Relaxed structures from a DFT study of interstitial H in amorphous In-Ga-Zn oxide (In:Ga:Zn = 2:1:2)

They can include metastable forms and reference structures, such as a clean host or a free molecule. Learned potentials proposed many of the starting structures, and made any amorphous part.

A periodic cell (Ga14HIn28O91Zn28, charge -1), relaxed in r2SCAN:
162
Lattice="12.6937 0 0 0 12.6937 0 0 0 12.6937" pbc="T T T"
Zn 12.147 4.403 0.073
O 10.04 0.317 0.177
In 10.437 9.109 0.216
O 3.888 6.314 0.329
Zn 6.84 9.957 0.305
O 6.957 8.056 0.449
O 8.79 10.545 0.425
Ga 5.651 6.613 0.457
O 0.403 12.566 0.658
O 2.79 1.796 1.216
In 2.757 4.706 1.179
O 1.968 8.692 1.276
In 1.123 10.621 1.267
In 11.565 1.198 1.442
Ga 4.635 2.046 1.354
O 5.912 11.307 1.382
O 4.698 3.861 1.551
Ga 9.126 11.993 1.557
In 12.475 7.337 1.658
O 11.961 9.737 1.737
In 8.108 2.849 1.792
O 11.883 5.148 1.803
O 10.073 7.803 1.847
O 7.964 0.764 2.034
O 6.286 6.173 2.14
In 8.183 7.088 2.051
O 1.687 6.348 2.156
O 10.125 2.69 2.362
In 4.17 10.76 2.408
O 4.41 8.738 2.619
O 10.629 12.238 2.721
O 5.157 0.985 2.75
Ga 2.779 7.782 2.78
O 2.264 11.349 2.891
Ga 6.567 12.364 2.893
Ga 10.695 4.348 2.963
O 0.008 1.732 3.058
In 2.01 1.76 3.135
O 2.266 3.828 3.09
O 9.263 5.526 3.202
O 8.149 11.327 3.164
O 7.159 3.67 3.334
Zn 11.348 10.441 3.448
In 5.257 4.688 3.453
O 7.566 8.315 3.639
In 0.892 5.223 3.747
O 12.287 7.083 3.741
O 3.844 6.428 3.86
Zn 10.342 7.22 3.91
In 9.303 0.546 4.047
In 5.643 7.681 3.969
O 5.264 11.467 4.114
O 2.007 8.529 4.382
O 11.853 4.178 4.492
O 10.332 9.09 4.566
In 8.474 9.9 4.622
Zn 1.916 10.64 4.698
O 7.295 0.877 4.771
Zn 11.994 2.158 4.788
O 4.94 3.025 4.83
In 4.745 0.813 4.861
O 2.688 1.066 4.961
Zn 6.911 2.789 5.025
Zn 8.235 5.39 4.978
O 6.36 5.888 4.998
Zn 0.033 8.51 5.037
O 12.63 10.533 4.977
O 10.099 2.087 5.127
O 9.921 6.167 5.667
O 9.623 11.884 5.66
O 1.261 5.662 5.775
In 2.991 7.275 5.822
O 0.056 0.782 5.921
O 4.946 8.306 5.946
O 7.21 10.443 6.14
O 3.04 10.839 6.223
O 7.984 3.819 6.292
In 11.861 5.416 6.335
In 5.068 10.481 6.331
Zn 4.152 3.696 6.458
In 11.589 11.7 6.497
Ga 1.704 1.344 6.575
Ga 9.539 2.867 6.64
O 11.983 7.587 6.588
In 7.656 12.536 6.59
O 5.475 12.628 6.638
Zn 5.981 6.73 6.785
O 3.741 5.586 6.885
O 2.193 3.152 6.997
O 7.814 7.706 7.133
In 9.954 7.731 7.06
O 10.867 3.856 7.418
Ga 2.046 4.961 7.497
O 2.039 8.243 7.486
O 5.285 2.624 7.59
O 8.587 1.65 7.735
Zn 2.121 10.341 7.834
O 9.902 9.618 7.876
O 2.61 0.73 8.075
Zn 4.513 0.86 8.056
In 7.799 9.637 8.095
O 0.261 10.914 8.073
H 0.29 1.56 8.229
Zn 0.338 7.641 8.185
In 6.998 3.46 8.274
O 6.377 5.516 8.283
O 0.5 5.648 8.333
O 5.851 10.512 8.53
O 8.118 11.82 8.508
O 10.913 12.322 8.557
Zn 0.295 0.063 8.764
Zn 7.912 6.589 8.851
O 9.92 6.472 8.951
Ga 9.467 0.619 9.055
Zn 2.171 2.487 9.156
Zn 11.238 10.22 9.166
O 2.883 4.609 9.318
Zn 2.789 7.991 9.256
In 10.458 4.303 9.407
O 4.57 7.38 9.351
O 3.127 9.967 9.483
O 5.495 0.625 9.734
O 8.396 4.165 9.651
In 4.801 5.405 9.717
O 11.997 8.33 9.669
O 7.264 8.377 9.762
Ga 6.747 12.002 9.759
O 0.496 3.275 9.864
O 10.438 2.12 10.044
In 5.271 9.217 10.08
O 5.708 3.551 10.327
In 1.14 5.22 10.444
O 8.397 0.385 10.623
Ga 10.882 7.078 10.57
O 0.432 0.468 10.732
Ga 12.186 2.078 10.742
O 3.09 1.921 10.832
Ga 4.913 1.989 10.848
O 1.864 7.245 10.81
O 11.538 5.324 10.918
Zn 0.54 8.642 11.188
O 10.843 10.561 11.16
Zn 7.313 4.223 11.311
Zn 2.961 10.5 11.303
O 6.392 10.985 11.273
Zn 7.691 7.481 11.386
Zn 9.293 11.641 11.503
O 6.416 5.941 11.555
O 9.521 7.75 11.568
Zn 12.282 11.697 11.7
Zn 9.358 1.843 11.755
O 1.051 10.355 11.803
O 4.335 9.146 11.945
In 2.055 0.768 12.239
O 1.361 4.56 12.403
O 12.021 7.717 12.374
Zn 2.951 7.873 12.416
Zn 5.252 12.168 12.397
O 5.473 1.424 12.529
O 11.754 2.529 12.478
O 8.365 3.263 12.534
O 3.341 11.845 12.64

A periodic cell (Ga14HIn28O91Zn28, charge -1), relaxed in HSE06:
162
Lattice="12.6937 0 0 0 12.6937 0 0 0 12.6937" pbc="T T T"
Zn 12.164 4.401 0.069
O 10.078 0.329 0.212
In 10.482 9.13 0.228
Zn 6.859 10.041 0.272
O 3.942 6.344 0.428
O 8.83 10.579 0.422
Ga 5.708 6.616 0.507
O 6.936 8.166 0.547
O 0.428 12.554 0.68
In 2.759 4.746 1.175
O 2.82 1.728 1.283
O 1.996 8.657 1.254
In 1.171 10.581 1.258
Ga 4.645 2.053 1.403
O 5.904 11.338 1.408
In 11.587 1.191 1.469
O 4.661 3.863 1.599
Ga 9.148 12 1.577
In 12.479 7.331 1.658
O 11.994 9.742 1.729
In 8.144 2.831 1.764
O 11.887 5.168 1.782
O 10.057 7.827 1.828
O 8.004 0.759 2.065
In 8.174 7.139 2.06
O 6.284 6.229 2.226
O 1.675 6.347 2.17
O 10.152 2.733 2.319
In 4.214 10.729 2.455
O 4.403 8.721 2.645
O 10.643 12.237 2.741
O 5.215 1 2.782
Ga 2.777 7.769 2.781
Ga 10.698 4.379 2.936
O 2.302 11.273 2.876
Ga 6.599 12.371 2.918
O 0.021 1.725 3.069
O 2.221 3.847 3.059
In 2.012 1.804 3.167
O 9.277 5.557 3.189
O 8.166 11.311 3.173
O 7.171 3.664 3.278
Zn 11.361 10.427 3.441
In 5.284 4.684 3.452
O 12.265 7.093 3.726
O 7.574 8.285 3.709
In 0.88 5.234 3.752
O 3.835 6.39 3.889
Zn 10.325 7.258 3.914
In 5.639 7.645 3.935
In 9.321 0.48 4.088
O 5.285 11.459 4.136
O 2.016 8.496 4.394
O 11.834 4.202 4.482
O 10.313 9.127 4.55
In 8.452 9.892 4.643
Zn 1.928 10.611 4.693
O 7.327 0.827 4.777
Zn 12.005 2.168 4.789
O 4.967 2.976 4.819
In 4.725 0.756 4.853
O 2.685 0.985 4.925
Zn 6.937 2.73 4.926
Zn 8.247 5.362 4.924
O 6.375 5.856 4.981
Zn 0.053 8.486 5.041
O 12.643 10.516 4.975
O 10.11 2.065 5.09
O 1.209 5.747 5.749
O 9.875 6.208 5.683
O 9.642 11.883 5.717
In 3.01 7.238 5.829
O 0.051 0.775 5.936
O 4.944 8.265 5.901
O 7.214 10.479 6.142
O 7.995 3.757 6.219
O 3.044 10.817 6.227
Zn 4.024 3.648 6.329
In 11.79 5.445 6.298
In 5.061 10.443 6.358
Ga 1.708 1.357 6.543
In 11.618 11.696 6.474
Ga 9.553 2.832 6.602
O 2.045 3.204 6.56
O 11.931 7.61 6.588
In 7.644 12.519 6.621
O 5.481 0.011 6.662
Zn 6.148 6.828 6.687
O 3.647 5.524 6.973
In 9.929 7.747 7.112
O 7.827 7.784 7.169
O 10.82 3.87 7.396
Ga 1.88 4.859 7.395
O 2.038 8.18 7.487
O 8.599 1.63 7.711
O 5.16 2.913 7.747
Zn 2.101 10.265 7.816
O 2.7 0.938 8.045
O 9.846 9.613 7.957
Zn 4.607 1.009 8.073
O 0.246 10.916 8.055
H 0.359 1.546 8.233
In 7.052 3.518 8.165
O 6.445 5.557 8.169
Zn 0.325 7.586 8.158
In 7.752 9.686 8.157
O 0.385 5.592 8.279
O 5.723 10.225 8.364
O 10.897 12.327 8.542
O 7.986 11.837 8.573
Zn 0.223 0.051 8.779
Zn 7.856 6.671 8.918
Ga 9.515 0.68 9.048
O 9.868 6.467 8.978
In 4.6 5.179 9.113
O 2.679 4.41 9.172
Zn 11.242 10.188 9.171
Zn 2.109 2.409 9.269
Zn 2.791 7.907 9.258
In 10.428 4.32 9.384
O 4.513 7.173 9.492
O 3.071 9.883 9.47
O 8.377 4.071 9.624
O 12.018 8.301 9.657
O 5.603 0.824 9.752
O 7.24 8.372 9.837
O 0.428 3.263 9.88
O 10.453 2.131 10.029
In 5.224 9.091 10.003
Ga 6.896 12.276 9.994
O 5.559 3.735 10.405
In 1.094 5.187 10.419
Ga 10.876 7.09 10.561
O 8.506 0.414 10.652
O 0.444 0.479 10.746
Ga 12.171 2.061 10.774
O 1.833 7.171 10.805
O 3.083 1.898 10.908
Ga 4.894 2.118 10.901
O 11.507 5.327 10.901
Zn 0.546 8.599 11.195
O 10.918 10.574 11.157
Zn 7.266 4.216 11.277
Zn 2.98 10.47 11.277
O 6.371 11.095 11.279
Zn 7.751 7.57 11.51
O 9.574 7.921 11.493
Zn 9.412 11.664 11.538
Zn 12.362 11.678 11.715
Zn 9.463 1.897 11.804
O 1.08 10.31 11.814
O 6.825 5.937 11.924
O 4.351 9.127 11.873
In 2.072 0.75 12.299
O 1.381 4.538 12.384
O 12.026 7.698 12.392
Zn 3.001 7.828 12.38
Zn 5.21 12.212 12.444
O 11.706 2.527 12.49
O 8.305 3.191 12.506
O 5.454 1.468 12.553
O 3.326 11.821 12.612

A periodic cell (Ga14HIn28O91Zn28, charge -1), relaxed in r2SCAN:
162
Lattice="12.6937 0 0 0 12.6937 0 0 0 12.6937" pbc="T T T"
Zn 12.153 4.379 0.063
O 10.013 0.36 0.197
In 10.436 9.164 0.235
O 3.898 6.366 0.318
Zn 6.783 9.984 0.336
O 8.761 10.57 0.425
Ga 5.664 6.638 0.451
O 6.955 8.083 0.452
O 0.367 12.627 0.554
In 2.747 4.76 1.141
O 2.773 1.768 1.241
In 1.095 10.67 1.246
Ga 4.605 2.06 1.344
O 2.083 8.814 1.262
O 5.772 11.288 1.397
In 11.549 1.218 1.478
O 4.678 3.879 1.486
Ga 9.1 12.015 1.562
In 12.345 7.27 1.672
In 8.091 2.858 1.768
O 11.811 5.127 1.76
O 11.943 9.788 1.752
O 10.078 7.854 1.873
O 7.923 0.777 2.025
In 8.208 7.072 2.048
O 6.321 6.151 2.103
O 1.632 6.389 2.104
O 10.076 2.67 2.426
In 4.068 10.704 2.532
O 4.444 8.71 2.613
Ga 2.773 7.785 2.738
O 10.59 12.233 2.742
O 5.165 1.042 2.756
Ga 6.497 12.365 2.821
O 2.2 11.471 2.871
Ga 10.716 4.317 3.024
In 1.955 1.829 3.132
O 12.638 1.848 3.12
O 2.279 3.88 3.05
O 8.061 11.332 3.118
O 9.281 5.545 3.212
O 7.148 3.696 3.302
In 5.248 4.697 3.39
Zn 11.308 10.386 3.493
O 7.547 8.294 3.618
O 12.257 7.114 3.748
In 0.908 5.251 3.76
O 3.865 6.389 3.797
In 9.264 0.576 4.044
Zn 10.325 7.255 3.983
In 5.64 7.657 3.974
O 5.213 11.517 4.135
O 2.043 8.48 4.328
O 11.861 4.303 4.495
In 8.335 9.93 4.596
H 0.366 12.591 4.603
O 10.201 9.122 4.669
In 4.768 0.907 4.839
O 7.297 0.949 4.798
O 4.956 3.084 4.804
Zn 1.595 11.362 4.798
O 2.684 1.111 4.97
Zn 12.177 1.291 4.981
Zn 6.926 2.863 5.022
Zn 8.236 5.417 4.967
O 6.354 5.887 5.032
Zn 0.197 8.46 5.038
O 12.501 10.392 5.097
O 10.351 1.863 5.222
O 9.45 11.812 5.627
O 9.897 6.188 5.69
O 1.308 5.761 5.775
In 3.006 7.337 5.778
O 4.934 8.376 5.925
O 7.088 10.481 6.138
O 8.131 3.803 6.222
O 2.89 10.951 6.192
In 11.875 5.429 6.298
In 4.938 10.561 6.284
Zn 4.32 3.882 6.44
Ga 1.948 1.613 6.634
Ga 9.678 2.819 6.585
O 11.975 7.6 6.591
In 11.157 11.066 6.641
In 7.579 12.576 6.591
O 5.4 12.692 6.636
O 0.2 1.179 6.835
O 2.408 3.374 6.841
Zn 5.915 6.757 6.81
O 3.842 5.741 6.91
In 9.944 7.738 7.055
O 7.818 7.785 7.135
O 10.897 3.897 7.418
O 5.431 2.701 7.501
Ga 2.123 5.08 7.478
O 2.034 8.239 7.475
O 8.611 1.69 7.712
O 9.968 9.683 7.85
Zn 2.019 10.294 7.779
Zn 4.588 1.01 8.081
In 7.749 9.702 8.052
O 0.143 10.794 8.096
O 2.676 1.021 8.223
In 7.128 3.505 8.233
Zn 0.331 7.653 8.185
O 6.439 5.547 8.287
O 0.56 5.678 8.342
Zn 0.147 0.097 8.481
O 5.817 10.597 8.547
O 8.1 11.843 8.491
O 10.872 12.357 8.474
Zn 7.914 6.677 8.857
Ga 9.461 0.656 9.032
O 9.909 6.525 8.975
Zn 2.813 7.99 9.236
Zn 2.342 2.654 9.309
O 2.942 4.658 9.32
O 4.612 7.414 9.332
Zn 11.303 10.142 9.315
In 10.473 4.334 9.384
O 3.084 9.972 9.417
O 8.439 4.174 9.679
O 12.012 8.292 9.711
O 5.521 0.695 9.754
O 0.523 3.248 9.768
In 4.876 5.448 9.757
O 7.288 8.465 9.754
Ga 6.734 12.033 9.766
O 10.456 2.141 10.022
In 5.262 9.273 10.059
O 5.751 3.579 10.334
In 1.143 5.235 10.417
O 0.425 0.479 10.481
O 8.407 0.423 10.599
Ga 10.878 7.074 10.621
Ga 12.204 2.087 10.7
O 1.905 7.249 10.809
Ga 4.988 2.03 10.923
O 11.558 5.32 10.907
O 3.161 2.086 10.992
Zn 0.577 8.605 11.233
Zn 2.904 10.547 11.21
O 10.822 10.607 11.182
Zn 7.345 4.267 11.315
O 6.41 11.037 11.294
Zn 7.683 7.565 11.384
O 6.424 5.987 11.527
Zn 9.257 11.681 11.523
O 9.519 7.773 11.603
Zn 12.322 11.751 11.573
Zn 9.368 1.869 11.736
O 1.009 10.359 11.784
O 4.336 9.231 11.903
In 2.022 0.846 12.204
O 1.361 4.541 12.358
O 12.004 7.728 12.388
Zn 2.991 7.949 12.413
Zn 5.185 12.158 12.396
O 11.819 2.498 12.457
O 8.406 3.304 12.526
O 3.278 11.919 12.482
O 5.529 1.414 12.579

A periodic cell (Ga14HIn28O91Zn28, charge -1), relaxed in HSE06:
162
Lattice="12.6937 0 0 0 12.6937 0 0 0 12.6937" pbc="T T T"
Zn 12.191 4.369 0.056
O 10.014 0.388 0.204
In 10.447 9.17 0.227
O 3.926 6.383 0.349
Zn 6.797 10.014 0.339
Ga 5.694 6.635 0.444
O 8.782 10.588 0.432
O 6.954 8.11 0.476
O 0.375 12.6 0.557
In 2.744 4.815 1.154
In 1.104 10.643 1.239
O 2.788 1.706 1.307
O 2.128 8.824 1.254
Ga 4.601 2.064 1.374
O 5.769 11.301 1.417
In 11.56 1.218 1.476
O 4.637 3.88 1.521
Ga 9.109 12.031 1.563
O 11.794 5.152 1.724
In 12.308 7.26 1.672
O 11.953 9.779 1.737
In 8.13 2.844 1.767
O 10.062 7.87 1.849
O 7.947 0.779 2.046
O 6.347 6.15 2.094
O 1.614 6.421 2.115
In 8.203 7.104 2.063
O 10.112 2.715 2.378
In 4.083 10.704 2.549
Ga 2.772 7.8 2.741
O 4.441 8.723 2.655
O 10.588 12.232 2.742
O 5.211 1.066 2.777
Ga 6.51 12.376 2.835
O 2.203 11.4 2.871
O 2.213 3.913 3.016
Ga 10.721 4.353 2.999
O 12.636 1.803 3.131
O 8.064 11.335 3.128
In 1.936 1.885 3.158
O 9.29 5.578 3.213
O 7.172 3.701 3.274
In 5.282 4.705 3.379
Zn 11.304 10.365 3.479
O 7.525 8.296 3.634
O 12.233 7.124 3.739
In 0.906 5.297 3.773
O 3.878 6.378 3.787
Zn 10.311 7.266 4.012
In 5.627 7.65 3.98
In 9.275 0.519 4.071
O 5.21 11.534 4.142
O 2.04 8.449 4.345
O 11.856 4.339 4.474
O 10.171 9.139 4.641
In 8.312 9.927 4.598
H 0.353 12.543 4.636
In 4.753 0.912 4.831
O 7.325 0.931 4.802
O 4.98 3.086 4.789
Zn 1.593 11.314 4.792
Zn 8.241 5.402 4.949
O 2.687 1.135 4.96
Zn 12.184 1.257 4.998
Zn 6.945 2.84 4.975
O 6.359 5.888 5.024
Zn 0.192 8.43 5.055
O 12.483 10.356 5.1
O 10.353 1.841 5.205
O 9.444 11.786 5.649
O 9.877 6.193 5.712
O 1.278 5.795 5.776
In 3.014 7.342 5.79
O 4.932 8.381 5.922
O 7.075 10.482 6.141
O 8.145 3.779 6.193
O 2.9 10.935 6.196
In 11.853 5.424 6.286
In 4.936 10.574 6.28
Zn 4.315 3.892 6.411
O 5.404 0.02 6.623
Ga 1.962 1.647 6.633
Ga 9.691 2.8 6.567
O 11.937 7.581 6.605
In 11.143 11.011 6.634
In 7.572 12.568 6.589
O 2.392 3.414 6.712
O 0.224 1.206 6.848
Zn 5.939 6.771 6.794
O 3.826 5.75 6.913
In 9.922 7.697 7.113
O 7.806 7.805 7.154
O 10.875 3.905 7.416
O 5.437 2.756 7.518
Ga 2.108 5.066 7.456
O 2.025 8.224 7.481
O 8.624 1.684 7.695
Zn 2.009 10.275 7.777
O 9.952 9.659 7.853
Zn 4.634 1.05 8.083
In 7.742 9.717 8.055
O 0.124 10.784 8.084
O 2.726 1.098 8.209
In 7.16 3.527 8.178
Zn 0.325 7.619 8.178
O 6.446 5.547 8.278
O 0.558 5.655 8.337
O 10.848 12.343 8.44
Zn 0.104 0.09 8.46
O 8.076 11.851 8.484
O 5.816 10.6 8.555
Zn 7.867 6.718 8.886
Ga 9.46 0.652 9.016
O 9.863 6.504 9
Zn 2.83 7.987 9.234
O 2.924 4.632 9.289
Zn 11.298 10.115 9.314
Zn 2.328 2.634 9.368
In 10.449 4.319 9.384
O 4.621 7.391 9.359
O 3.095 9.965 9.401
O 8.427 4.103 9.671
In 4.851 5.416 9.691
O 12.002 8.264 9.706
O 5.539 0.726 9.77
O 0.519 3.248 9.788
O 7.284 8.492 9.766
Ga 6.725 12.04 9.774
O 10.465 2.136 10.035
In 5.259 9.267 10.044
O 5.69 3.612 10.386
In 1.143 5.231 10.401
O 0.418 0.472 10.457
O 8.426 0.402 10.583
Ga 10.871 7.061 10.629
Ga 12.21 2.073 10.709
O 1.906 7.239 10.796
Ga 4.97 2.04 10.95
O 11.542 5.307 10.888
O 3.144 2.068 11.042
Zn 0.567 8.576 11.232
Zn 2.905 10.54 11.199
O 10.845 10.608 11.18
Zn 7.325 4.266 11.304
O 6.411 11.059 11.304
Zn 7.692 7.606 11.414
O 6.478 6.01 11.541
Zn 9.293 11.687 11.533
O 9.53 7.816 11.582
Zn 12.366 11.735 11.558
Zn 9.319 1.857 11.709
O 1.022 10.327 11.784
O 4.34 9.234 11.871
In 2.023 0.84 12.26
O 1.39 4.593 12.35
O 11.994 7.716 12.393
Zn 3.014 7.942 12.402
Zn 5.18 12.168 12.411
O 11.931 2.475 12.479
O 8.368 3.279 12.522
O 3.278 11.922 12.457
O 5.51 1.425 12.601

A periodic cell (Ga14HIn28O91Zn28, charge -1), relaxed in r2SCAN:
162
Lattice="12.6937 0 0 0 12.6937 0 0 0 12.6937" pbc="T T T"
Zn 12.143 4.384 0.111
O 10.018 0.338 0.214
O 3.888 6.273 0.266
In 10.478 9.132 0.258
Zn 6.85 9.962 0.319
O 6.949 8.058 0.439
O 8.811 10.543 0.428
Ga 5.639 6.626 0.454
O 0.437 12.638 0.554
O 2.817 1.669 1.193
In 2.739 4.665 1.159
Ga 4.633 2.03 1.342
O 1.829 8.549 1.251
In 1.266 10.671 1.33
O 5.848 11.287 1.327
In 11.563 1.183 1.472
O 4.658 3.846 1.569
Ga 9.111 11.982 1.576
In 12.563 7.366 1.67
In 8.109 2.816 1.774
O 11.889 5.13 1.838
O 12.024 9.78 1.753
O 10.065 7.859 1.895
In 8.189 7.087 2.041
O 7.96 0.749 2.085
O 6.297 6.153 2.114
O 1.719 6.263 2.194
In 3.989 10.712 2.305
O 10.129 2.683 2.362
O 4.415 8.66 2.541
Ga 2.783 7.743 2.747
O 5.222 1.032 2.751
O 10.589 12.188 2.762
Ga 6.479 12.284 2.816
O 2.131 3.69 2.998
Ga 10.684 4.332 2.993
In 1.94 1.612 3.068
O 8.067 11.291 3.137
O 12.605 1.547 3.244
O 9.27 5.54 3.214
O 7.183 3.68 3.307
O 1.317 11.906 3.279
In 5.287 4.692 3.434
Zn 11.311 10.359 3.468
H 0.462 12.311 3.527
O 7.543 8.295 3.626
In 0.869 5.139 3.737
O 12.292 7.073 3.741
O 3.829 6.408 3.87
Zn 10.346 7.221 3.905
In 5.622 7.681 3.952
In 9.238 0.518 4.067
O 5.17 11.455 4.073
O 1.995 8.601 4.325
O 11.834 4.131 4.53
In 8.379 9.898 4.619
O 10.243 9.067 4.656
In 4.811 0.867 4.83
O 7.25 0.913 4.848
O 4.982 3.078 4.847
Zn 1.764 10.701 4.791
O 2.752 1.143 4.944
Zn 12.007 2.096 5.005
Zn 6.954 2.838 5.011
Zn 8.232 5.442 5.006
O 6.353 5.908 5.006
Zn 0.058 8.458 5.046
O 12.475 10.465 5.12
O 10.091 2 5.19
O 9.937 6.157 5.678
O 9.447 11.805 5.652
O 1.274 5.661 5.753
In 2.965 7.307 5.758
O 4.912 8.33 5.921
O 7.115 10.444 6.151
In 4.98 10.503 6.249
O 7.985 3.852 6.306
In 11.866 5.398 6.343
O 2.943 10.848 6.251
O 0.121 1.062 6.462
Ga 1.878 1.515 6.519
Zn 4.254 3.789 6.475
O 11.986 7.579 6.609
In 7.549 12.546 6.629
Ga 9.509 2.859 6.655
In 11.195 11.209 6.683
O 5.355 12.634 6.659
Zn 5.85 6.699 6.802
O 3.793 5.671 6.854
O 2.33 3.253 7.049
In 9.961 7.749 7.034
O 7.854 7.75 7.125
O 10.852 3.842 7.418
Ga 2.098 5.059 7.487
O 2.017 8.178 7.463
O 5.235 2.612 7.636
O 8.506 1.693 7.774
O 10.012 9.708 7.844
Zn 2.024 10.254 7.831
Zn 4.416 0.851 8.112
In 7.781 9.655 8.078
O 0.166 10.822 8.128
O 2.428 0.815 8.16
Zn 0.327 7.609 8.215
In 6.974 3.451 8.297
O 6.365 5.52 8.276
O 0.497 5.625 8.313
O 10.948 12.525 8.41
Zn 0.295 0.115 8.476
O 8.144 11.813 8.501
O 5.851 10.561 8.562
Zn 7.919 6.579 8.822
Ga 9.467 0.669 9.042
O 9.939 6.517 8.961
Zn 2.301 2.66 9.168
Zn 2.808 7.931 9.234
O 2.911 4.727 9.317
O 4.612 7.395 9.33
Zn 11.343 10.098 9.317
In 10.442 4.332 9.391
O 3.107 9.896 9.401
O 8.389 4.246 9.633
O 5.507 0.645 9.727
O 0.489 3.224 9.743
O 12.033 8.271 9.731
O 7.28 8.389 9.735
Ga 6.734 11.984 9.742
In 4.858 5.444 9.815
O 10.421 2.168 10.051
In 5.265 9.239 10.081
O 5.769 3.56 10.326
In 1.115 5.195 10.428
O 0.409 0.486 10.499
O 8.427 0.395 10.611
Ga 10.885 7.057 10.637
Ga 12.176 2.087 10.715
O 1.864 7.212 10.793
Ga 4.966 2.003 10.875
O 3.15 2.168 10.856
O 11.542 5.293 10.926
Zn 2.914 10.517 11.183
O 10.874 10.6 11.172
Zn 7.356 4.25 11.32
Zn 0.58 8.601 11.272
O 6.462 10.97 11.269
Zn 7.694 7.524 11.374
O 6.416 5.961 11.539
Zn 9.3 11.653 11.519
O 9.524 7.783 11.598
Zn 12.379 11.722 11.629
Zn 9.354 1.839 11.759
O 1.066 10.336 11.844
O 4.281 9.175 11.92
O 3.428 12.101 12.029
In 2.036 0.886 12.09
Zn 5.286 12.191 12.347
O 1.345 4.512 12.373
O 11.999 7.678 12.392
Zn 2.956 7.863 12.408
O 5.567 1.471 12.547
O 11.819 2.498 12.479
O 8.413 3.295 12.534

A periodic cell (Ga14HIn28O91Zn28, charge -1), relaxed in HSE06:
162
Lattice="12.6937 0 0 0 12.6937 0 0 0 12.6937" pbc="T T T"
Zn 12.164 4.387 0.106
O 10.02 0.356 0.231
O 3.903 6.288 0.3
In 10.485 9.123 0.268
Zn 6.87 9.983 0.329
Ga 5.657 6.62 0.448
O 8.835 10.552 0.448
O 6.943 8.071 0.453
O 0.447 12.635 0.542
O 2.834 1.604 1.225
In 2.733 4.698 1.169
O 1.826 8.538 1.259
In 1.261 10.66 1.33
O 5.845 11.298 1.338
Ga 4.63 2.031 1.358
In 11.572 1.187 1.463
O 4.617 3.842 1.602
Ga 9.121 11.993 1.59
In 12.583 7.37 1.674
In 8.152 2.804 1.785
O 11.893 5.163 1.82
O 12.025 9.777 1.753
O 10.03 7.882 1.898
O 7.985 0.751 2.116
O 6.31 6.148 2.106
In 8.174 7.11 2.057
O 1.722 6.27 2.223
O 10.168 2.725 2.326
In 3.98 10.713 2.275
O 4.4 8.678 2.574
O 5.256 1.051 2.763
Ga 2.781 7.751 2.763
O 10.579 12.188 2.78
Ga 6.48 12.29 2.822
O 2.062 3.689 2.955
Ga 10.697 4.367 2.974
In 1.929 1.627 3.069
O 12.608 1.5 3.242
O 9.275 5.557 3.208
O 8.055 11.293 3.153
O 7.197 3.673 3.29
O 1.303 11.873 3.279
In 5.314 4.693 3.426
Zn 11.302 10.354 3.469
H 0.468 12.319 3.507
O 7.511 8.304 3.632
In 0.865 5.15 3.746
O 12.281 7.082 3.732
O 3.839 6.405 3.874
Zn 10.34 7.241 3.903
In 5.606 7.673 3.948
In 9.23 0.475 4.098
O 5.143 11.467 4.061
O 1.988 8.582 4.346
O 11.831 4.141 4.519
In 8.351 9.893 4.624
O 10.209 9.081 4.654
In 4.805 0.884 4.819
O 4.99 3.088 4.834
Zn 1.73 10.692 4.801
O 7.254 0.902 4.864
O 2.755 1.162 4.928
Zn 12.003 2.085 4.992
Zn 6.96 2.829 4.995
Zn 8.244 5.423 4.99
O 6.362 5.908 4.991
Zn 0.053 8.435 5.064
O 12.447 10.441 5.139
O 10.09 1.977 5.181
O 1.254 5.668 5.749
O 9.932 6.166 5.682
O 9.423 11.778 5.672
In 2.973 7.313 5.765
O 4.906 8.338 5.902
O 7.084 10.439 6.151
In 4.958 10.517 6.153
O 2.933 10.827 6.245
O 7.998 3.84 6.29
In 11.853 5.396 6.333
O 0.15 1.107 6.478
Ga 1.904 1.539 6.52
Zn 4.265 3.798 6.469
Ga 9.516 2.846 6.643
O 11.959 7.565 6.624
In 7.525 12.535 6.633
O 5.343 12.628 6.631
In 11.157 11.15 6.692
Zn 5.873 6.703 6.778
O 3.785 5.685 6.852
O 2.351 3.277 7.012
In 9.94 7.724 7.059
O 7.841 7.769 7.131
O 10.836 3.857 7.414
Ga 2.096 5.059 7.478
O 2.013 8.158 7.472
O 5.275 2.622 7.615
O 8.516 1.695 7.765
Zn 2.021 10.241 7.837
O 9.991 9.682 7.858
Zn 4.457 0.861 8.11
In 7.759 9.666 8.079
O 0.15 10.818 8.124
O 2.477 0.859 8.15
Zn 0.322 7.584 8.214
In 6.993 3.457 8.283
O 6.371 5.517 8.267
O 0.504 5.611 8.31
Zn 0.246 0.126 8.438
O 10.926 12.521 8.364
O 8.131 11.822 8.489
O 5.87 10.572 8.61
Zn 7.887 6.615 8.831
Ga 9.465 0.665 9.025
O 9.904 6.505 8.971
Zn 2.304 2.653 9.184
Zn 2.825 7.927 9.238
O 2.914 4.724 9.308
Zn 11.343 10.073 9.323
In 10.424 4.323 9.387
O 4.622 7.381 9.377
O 3.116 9.885 9.395
O 8.386 4.194 9.639
O 5.538 0.669 9.733
O 12.024 8.247 9.735
O 7.28 8.398 9.745
O 0.504 3.229 9.758
In 4.858 5.427 9.786
Ga 6.735 11.98 9.753
O 10.439 2.167 10.051
In 5.264 9.237 10.085
O 5.746 3.57 10.33
In 1.125 5.193 10.419
O 0.41 0.488 10.475
O 8.46 0.376 10.599
Ga 10.871 7.045 10.633
Ga 12.189 2.087 10.717
O 1.861 7.209 10.789
Ga 4.958 2.007 10.886
O 3.144 2.177 10.888
O 11.531 5.288 10.903
Zn 2.914 10.512 11.178
O 10.895 10.598 11.176
Zn 7.345 4.239 11.321
Zn 0.565 8.578 11.284
O 6.487 10.991 11.294
Zn 7.699 7.548 11.395
O 6.443 5.964 11.55
Zn 9.328 11.652 11.539
O 9.534 7.798 11.596
Zn 12.414 11.715 11.608
Zn 9.337 1.83 11.738
O 4.281 9.181 11.908
O 1.077 10.315 11.853
O 3.449 12.124 11.951
In 2.05 0.875 12.104
O 1.361 4.563 12.371
O 11.991 7.67 12.416
Zn 2.967 7.859 12.408
Zn 5.288 12.199 12.353
O 11.879 2.494 12.485
O 8.382 3.26 12.541
O 5.553 1.484 12.558
